Relaxed structures from a DFT study of the reaction RuO4 → RuO3* + O* (dissociative adsorption) on bare Pt(111)

They can include metastable forms and reference structures, such as a clean host or a free molecule. Learned potentials proposed many of the starting structures, and made any amorphous part.

A slab (O4Pt64Ru), relaxed in r2SCAN+rVV10 with the first 32 atoms held:
69
Lattice="11.1024 0 0 -5.5512 9.615 0 0 0 25" pbc="T T F"
Pt 0 1.603 6
Pt 2.776 1.603 6
Pt 5.551 1.603 6
Pt 8.327 1.603 6
Pt -1.388 4.006 6
Pt 1.388 4.006 6
Pt 4.163 4.006 6
Pt 6.939 4.006 6
Pt -2.776 6.41 6
Pt 0 6.41 6
Pt 2.776 6.41 6
Pt 5.551 6.41 6
Pt -4.163 8.814 6
Pt -1.388 8.814 6
Pt 1.388 8.814 6
Pt 4.163 8.814 6
Pt 1.388 0.801 8.266
Pt 4.163 0.801 8.266
Pt 6.939 0.801 8.266
Pt 9.715 0.801 8.266
Pt 0 3.205 8.266
Pt 2.776 3.205 8.266
Pt 5.551 3.205 8.266
Pt 8.327 3.205 8.266
Pt -1.388 5.609 8.266
Pt 1.388 5.609 8.266
Pt 4.163 5.609 8.266
Pt 6.939 5.609 8.266
Pt -2.776 8.012 8.266
Pt 0 8.012 8.266
Pt 2.776 8.012 8.266
Pt 5.551 8.012 8.266
Pt 2.776 0.002 10.505
Pt 8.327 0.001 10.49
Pt -1.389 2.423 10.535
Pt 1.389 2.405 10.505
Pt 4.163 2.405 10.505
Pt 6.941 2.423 10.535
Pt -0.017 4.801 10.535
Pt 2.776 4.817 10.492
Pt 5.568 4.801 10.535
Pt -4.148 7.203 10.535
Pt -1.403 7.202 10.535
Pt 1.388 7.213 10.489
Pt 4.164 7.213 10.49
Pt 0.007 9.612 10.492
Pt 5.545 9.612 10.492
Pt -2.775 4.809 10.57
Pt 8.327 1.542 12.764
Pt 0.021 1.575 12.783
Pt 2.776 1.606 12.8
Pt 5.53 1.575 12.783
Pt 1.426 4.007 12.783
Pt 4.126 4.007 12.783
Pt 0.056 6.446 12.764
Pt 2.776 6.418 12.794
Pt 5.496 6.446 12.764
Pt 1.392 8.815 12.794
Pt 4.16 8.815 12.794
Pt -4.18 8.851 12.783
Pt -1.371 8.851 12.783
Pt -1.326 3.974 12.853
Pt 6.878 3.974 12.853
Pt -2.775 6.484 12.854
O -1.338 3.985 14.87
O 6.89 3.986 14.87
O -2.777 6.471 14.873
Ru -2.775 4.813 15.546
O -2.772 4.808 17.225

A slab (O4Pt64Ru), relaxed in r2SCAN+rVV10 with the first 32 atoms held:
69
Lattice="11.1024 0 0 -5.5512 9.615 0 0 0 25" pbc="T T F"
Pt 0 1.603 6
Pt 2.776 1.603 6
Pt 5.551 1.603 6
Pt 8.327 1.603 6
Pt -1.388 4.006 6
Pt 1.388 4.006 6
Pt 4.163 4.006 6
Pt 6.939 4.006 6
Pt -2.776 6.41 6
Pt 0 6.41 6
Pt 2.776 6.41 6
Pt 5.551 6.41 6
Pt -4.163 8.814 6
Pt -1.388 8.814 6
Pt 1.388 8.814 6
Pt 4.163 8.814 6
Pt 1.388 0.801 8.266
Pt 4.163 0.801 8.266
Pt 6.939 0.801 8.266
Pt 9.715 0.801 8.266
Pt 0 3.205 8.266
Pt 2.776 3.205 8.266
Pt 5.551 3.205 8.266
Pt 8.327 3.205 8.266
Pt -1.388 5.609 8.266
Pt 1.388 5.609 8.266
Pt 4.163 5.609 8.266
Pt 6.939 5.609 8.266
Pt -2.776 8.012 8.266
Pt 0 8.012 8.266
Pt 2.776 8.012 8.266
Pt 5.551 8.012 8.266
Pt 2.779 0.001 10.495
Pt 5.557 0 10.494
Pt 8.321 0 10.494
Pt 11.098 0.001 10.495
Pt 1.388 2.407 10.502
Pt 4.167 2.405 10.495
Pt 6.939 2.429 10.527
Pt 9.71 2.405 10.495
Pt 0 4.816 10.495
Pt 2.775 4.816 10.495
Pt -1.407 7.204 10.528
Pt 1.388 7.221 10.494
Pt 4.183 7.204 10.528
Pt 5.563 4.817 10.562
Pt 8.315 4.817 10.561
Pt 6.939 7.202 10.563
Pt 0.003 1.613 12.792
Pt 2.772 1.613 12.792
Pt 5.536 1.583 12.78
Pt 8.341 1.583 12.78
Pt -1.333 3.984 12.765
Pt 1.387 4.011 12.792
Pt 4.108 3.984 12.765
Pt 0.032 6.42 12.78
Pt 2.743 6.42 12.78
Pt 1.387 8.823 12.797
Pt -4.164 8.885 12.766
Pt -1.371 8.85 12.78
Pt 4.146 8.85 12.781
Pt 6.939 3.961 12.865
Pt -2.728 6.447 12.866
Pt 5.502 6.447 12.867
O 6.94 3.953 14.882
O -2.725 6.461 14.885
O 5.495 6.453 14.886
Ru 6.939 5.62 15.538
O 6.944 5.61 17.22

A slab (O4Pt64Ru), relaxed in r2SCAN+rVV10 with the first 32 atoms held:
69
Lattice="11.1024 0 0 -5.5512 9.615 0 0 0 25" pbc="T T F"
Pt 0 1.602 6
Pt 2.776 1.602 6
Pt 5.551 1.602 6
Pt 8.327 1.602 6
Pt -1.388 4.006 6
Pt 1.388 4.006 6
Pt 4.163 4.006 6
Pt 6.939 4.006 6
Pt -2.776 6.41 6
Pt 0 6.41 6
Pt 2.776 6.41 6
Pt 5.551 6.41 6
Pt -4.163 8.814 6
Pt -1.388 8.814 6
Pt 1.388 8.814 6
Pt 4.163 8.814 6
Pt 1.388 0.801 8.266
Pt 4.163 0.801 8.266
Pt 6.939 0.801 8.266
Pt 9.715 0.801 8.266
Pt 0 3.205 8.266
Pt 2.776 3.205 8.266
Pt 5.551 3.205 8.266
Pt 8.327 3.205 8.266
Pt -1.388 5.609 8.266
Pt 1.388 5.609 8.266
Pt 4.163 5.609 8.266
Pt 6.939 5.609 8.266
Pt -2.776 8.012 8.266
Pt 0 8.012 8.266
Pt 2.776 8.012 8.266
Pt 5.551 8.012 8.266
Pt 1.388 2.403 10.501
Pt 4.167 2.401 10.495
Pt 6.939 2.426 10.527
Pt 9.71 2.401 10.495
Pt 0 4.812 10.495
Pt 2.775 4.812 10.495
Pt -1.407 7.2 10.528
Pt 1.388 7.218 10.494
Pt 4.182 7.2 10.528
Pt -2.772 9.612 10.495
Pt 0.005 9.611 10.493
Pt 2.77 9.611 10.493
Pt 5.547 9.612 10.495
Pt 5.562 4.814 10.562
Pt 8.315 4.814 10.562
Pt 6.939 7.198 10.562
Pt 0.003 1.604 12.791
Pt 2.772 1.604 12.792
Pt 5.535 1.573 12.78
Pt 8.341 1.573 12.78
Pt -1.334 3.974 12.765
Pt 1.387 4.002 12.792
Pt 4.108 3.974 12.765
Pt 0.032 6.411 12.78
Pt 2.743 6.411 12.78
Pt -1.371 8.84 12.78
Pt 1.387 8.813 12.797
Pt 4.146 8.841 12.78
Pt -4.164 8.876 12.765
Pt 6.938 3.95 12.866
Pt -2.728 6.437 12.866
Pt 5.502 6.437 12.866
O 6.939 3.94 14.885
O -2.721 6.441 14.884
O 5.496 6.442 14.884
Ru 6.939 5.607 15.537
O 6.937 5.606 17.219

A slab (O4Pt64Ru), relaxed in r2SCAN+rVV10 with the first 32 atoms held:
69
Lattice="11.1024 0 0 -5.5512 9.615 0 0 0 25" pbc="T T F"
Pt 0 1.603 6
Pt 2.776 1.603 6
Pt 5.551 1.603 6
Pt 8.327 1.603 6
Pt -1.388 4.006 6
Pt 1.388 4.006 6
Pt 4.163 4.006 6
Pt 6.939 4.006 6
Pt -2.776 6.41 6
Pt 0 6.41 6
Pt 2.776 6.41 6
Pt 5.551 6.41 6
Pt -4.163 8.814 6
Pt -1.388 8.814 6
Pt 1.388 8.814 6
Pt 4.163 8.814 6
Pt 1.388 0.801 8.266
Pt 4.163 0.801 8.266
Pt 6.939 0.801 8.266
Pt 9.715 0.801 8.266
Pt 0 3.205 8.266
Pt 2.776 3.205 8.266
Pt 5.551 3.205 8.266
Pt 8.327 3.205 8.266
Pt -1.388 5.609 8.266
Pt 1.388 5.609 8.266
Pt 4.163 5.609 8.266
Pt 6.939 5.609 8.266
Pt -2.776 8.012 8.266
Pt 0 8.012 8.266
Pt 2.776 8.012 8.266
Pt 5.551 8.012 8.266
Pt 8.324 0.028 10.526
Pt 1.383 2.402 10.492
Pt 4.161 2.409 10.498
Pt 6.948 2.407 10.507
Pt 9.712 2.406 10.504
Pt -2.78 4.814 10.533
Pt 2.774 4.808 10.497
Pt 5.572 4.79 10.542
Pt -4.15 7.197 10.547
Pt 1.37 7.194 10.512
Pt 4.157 7.211 10.487
Pt -0.008 9.607 10.522
Pt 5.55 9.608 10.487
Pt -0.025 4.807 10.559
Pt -1.398 7.213 10.558
Pt -2.758 9.604 10.552
Pt 8.321 1.485 12.842
Pt 0.021 1.579 12.775
Pt 2.752 1.636 12.794
Pt 5.536 1.628 12.756
Pt -1.293 4.014 12.797
Pt 1.424 3.989 12.8
Pt 4.119 4.016 12.804
Pt 6.817 4.041 12.85
Pt 2.79 6.401 12.807
Pt 5.479 6.431 12.796
Pt -4.217 8.841 12.79
Pt 1.416 8.777 12.77
Pt 4.165 8.786 12.798
Pt -2.878 6.414 12.853
Pt 0.074 6.399 12.853
Pt -1.408 8.908 12.871
O 8.324 3.198 13.915
O -2.596 6.264 14.847
O -1.187 8.711 14.862
Ru -0.965 6.951 15.084
O 0.093 6.352 16.225

A slab (O4Pt64Ru), relaxed in r2SCAN+rVV10 with the first 32 atoms held:
69
Lattice="11.1024 0 0 -5.5512 9.615 0 0 0 25" pbc="T T F"
Pt 0 1.603 6
Pt 2.776 1.603 6
Pt 5.551 1.603 6
Pt 8.327 1.603 6
Pt -1.388 4.006 6
Pt 1.388 4.006 6
Pt 4.163 4.006 6
Pt 6.939 4.006 6
Pt -2.776 6.41 6
Pt 0 6.41 6
Pt 2.776 6.41 6
Pt 5.551 6.41 6
Pt -4.163 8.814 6
Pt -1.388 8.814 6
Pt 1.388 8.814 6
Pt 4.163 8.814 6
Pt 1.388 0.801 8.266
Pt 4.163 0.801 8.266
Pt 6.939 0.801 8.266
Pt 9.715 0.801 8.266
Pt 0 3.205 8.266
Pt 2.776 3.205 8.266
Pt 5.551 3.205 8.266
Pt 8.327 3.205 8.266
Pt -1.388 5.609 8.266
Pt 1.388 5.609 8.266
Pt 4.163 5.609 8.266
Pt 6.939 5.609 8.266
Pt -2.776 8.012 8.266
Pt 0 8.012 8.266
Pt 2.776 8.012 8.266
Pt 5.551 8.012 8.266
Pt 8.32 0.025 10.527
Pt 1.381 2.401 10.486
Pt 4.163 2.406 10.499
Pt 6.947 2.404 10.513
Pt 9.708 2.402 10.503
Pt -2.781 4.82 10.527
Pt 2.778 4.804 10.495
Pt 5.577 4.788 10.544
Pt -4.153 7.196 10.519
Pt 1.368 7.188 10.541
Pt 4.156 7.209 10.487
Pt -2.769 9.606 10.525
Pt -0.017 9.6 10.548
Pt 5.547 9.606 10.488
Pt -0.029 4.8 10.561
Pt -1.379 7.211 10.558
Pt 0.029 1.574 12.769
Pt 2.758 1.631 12.78
Pt 5.543 1.624 12.768
Pt -1.311 4.013 12.789
Pt 1.436 3.973 12.786
Pt 4.134 4.011 12.804
Pt -2.839 6.424 12.828
Pt 2.817 6.396 12.804
Pt 5.509 6.43 12.797
Pt -4.206 8.822 12.773
Pt 1.426 8.786 12.787
Pt 4.174 8.783 12.797
Pt 8.329 1.482 12.852
Pt 6.834 4.05 12.86
Pt 0.105 6.389 12.885
Pt -1.389 8.905 12.87
O 8.327 3.191 13.932
O -0.188 6.296 14.88
O -1.62 8.731 14.866
Ru -1.828 6.97 15.089
O -2.901 6.346 16.202

A slab (O4Pt64Ru), relaxed in r2SCAN+rVV10 with the first 32 atoms held:
69
Lattice="11.1024 0 0 -5.5512 9.615 0 0 0 25" pbc="T T F"
Pt 0 1.602 6
Pt 2.776 1.602 6
Pt 5.551 1.602 6
Pt 8.327 1.602 6
Pt -1.388 4.006 6
Pt 1.388 4.006 6
Pt 4.163 4.006 6
Pt 6.939 4.006 6
Pt -2.776 6.41 6
Pt 0 6.41 6
Pt 2.776 6.41 6
Pt 5.551 6.41 6
Pt -4.163 8.814 6
Pt -1.388 8.814 6
Pt 1.388 8.814 6
Pt 4.163 8.814 6
Pt 1.388 0.801 8.266
Pt 4.163 0.801 8.266
Pt 6.939 0.801 8.266
Pt 9.715 0.801 8.266
Pt 0 3.205 8.266
Pt 2.776 3.205 8.266
Pt 5.551 3.205 8.266
Pt 8.327 3.205 8.266
Pt -1.388 5.609 8.266
Pt 1.388 5.609 8.266
Pt 4.163 5.609 8.266
Pt 6.939 5.609 8.266
Pt -2.776 8.012 8.266
Pt 0 8.012 8.266
Pt 2.776 8.012 8.266
Pt 5.551 8.012 8.266
Pt 2.789 0.023 10.532
Pt 1.401 2.404 10.541
Pt 6.947 2.433 10.534
Pt 9.713 2.403 10.493
Pt -2.773 4.808 10.512
Pt 0.029 4.793 10.531
Pt 2.785 4.8 10.536
Pt 5.543 4.793 10.539
Pt -4.152 7.198 10.502
Pt -1.408 7.188 10.53
Pt 1.388 7.214 10.488
Pt 4.2 7.193 10.534
Pt -5.546 9.611 10.494
Pt 0.008 9.611 10.489
Pt 2.78 9.61 10.494
Pt 4.163 2.41 10.571
Pt 5.609 1.527 12.785
Pt -0.016 1.59 12.764
Pt 8.353 1.557 12.8
Pt -1.386 3.978 12.776
Pt 4.234 4.011 12.842
Pt 1.31 4.054 12.842
Pt 0.033 6.442 12.801
Pt 2.747 6.45 12.767
Pt -2.66 6.46 12.842
Pt 5.479 6.485 12.838
Pt -4.177 8.8 12.756
Pt -1.32 8.797 12.795
Pt 1.419 8.81 12.815
Pt 4.153 8.835 12.796
Pt 2.8 1.496 12.873
Pt 6.981 3.881 12.857
O 6.96 5.61 13.916
O 4.035 4.139 14.847
O 2.607 1.681 14.868
Ru 2.404 3.445 15.055
O 1.334 4.073 16.173
